Relaxed surfaces of Pt4CdSi3Ga4 (R3m)

Miller indices refer to the conventional cell with roughly a = 4.2 Å, c = 41.8 Å. A slab's termination, or an adsorbate's site, needn't be the most stable one. Unless it was free, the lattice is the bulk crystal's, which may come from another functional.

A (0001) slab (1 Cd, 4 Ga, 4 Pt and 3 Si atoms), relaxed in r2SCAN with the first 5 atoms held:
12
Lattice="4.0815 0 0 -2.0408 3.5347 0 0 0 26.8922" pbc="T T F"
Pt 2.041 1.178 11.492
Ga 0 0 12.472
Ga 2.041 1.178 14.052
Pt 0 0 15.179
Si 0 2.356 15.761
Si 0 0 7.262
Pt 0 2.356 7.865
Ga 2.041 1.178 8.895
Ga 0 2.356 10.461
Si 0 0 17.599
Pt 0 2.356 18.181
Cd 2.041 1.178 19.648

A (1 0 -1 10) slab (4 Cd, 16 Ga, 16 Pt and 12 Si atoms), relaxed in r2SCAN with the first 23 atoms held:
48
Lattice="4.0815 0 0 0 18.7511 0 0 0 27.1982" pbc="T T F"
Ga 0 0.592 11.278
Pt 2.041 2.209 11.486
Pt 0 11.535 11.527
Ga 2.041 13.122 11.759
Si 0 3.402 12.037
Ga 2.041 15.81 12.617
Si 0 6.345 12.689
Pt 0 17.352 12.886
Ga 2.041 0.103 13.187
Cd 0 9.43 13.227
Pt 2.041 7.481 13.287
Si 0 12.524 13.757
Ga 2.041 2.813 14.028
Pt 0 4.43 14.236
Pt 2.041 13.756 14.277
Ga 0 15.343 14.509
Si 2.041 5.623 14.787
Si 2.041 8.566 15.439
Ga 0 18.031 15.367
Pt 2.041 0.822 15.636
Ga 0 2.325 15.937
Pt 0 9.702 16.036
Cd 2.041 11.651 15.977
Si 0 1.878 7.44
Cd 0 4.93 7.826
Pt 2.041 3.067 7.866
Ga 2.041 17.125 8.593
Pt 0 18.671 8.81
Si 2.041 1.146 9.289
Si 2.041 4.188 10.023
Ga 0 13.573 9.952
Pt 2.041 15.084 10.14
Cd 2.041 7.53 10.415
Ga 0 16.561 10.409
Pt 0 5.399 10.539
Si 2.041 10.276 11.126
Si 2.041 14.782 16.507
Ga 0 5.067 16.771
Pt 2.041 6.629 17.001
Pt 0 15.973 16.996
Ga 2.041 17.542 17.205
Si 0 7.805 17.374
Ga 2.041 1.599 18.089
Pt 0 3.092 18.378
Ga 2.041 4.562 18.62
Si 0 16.992 19.17
Pt 2.041 18.24 19.597
Ga 0 1.017 19.87
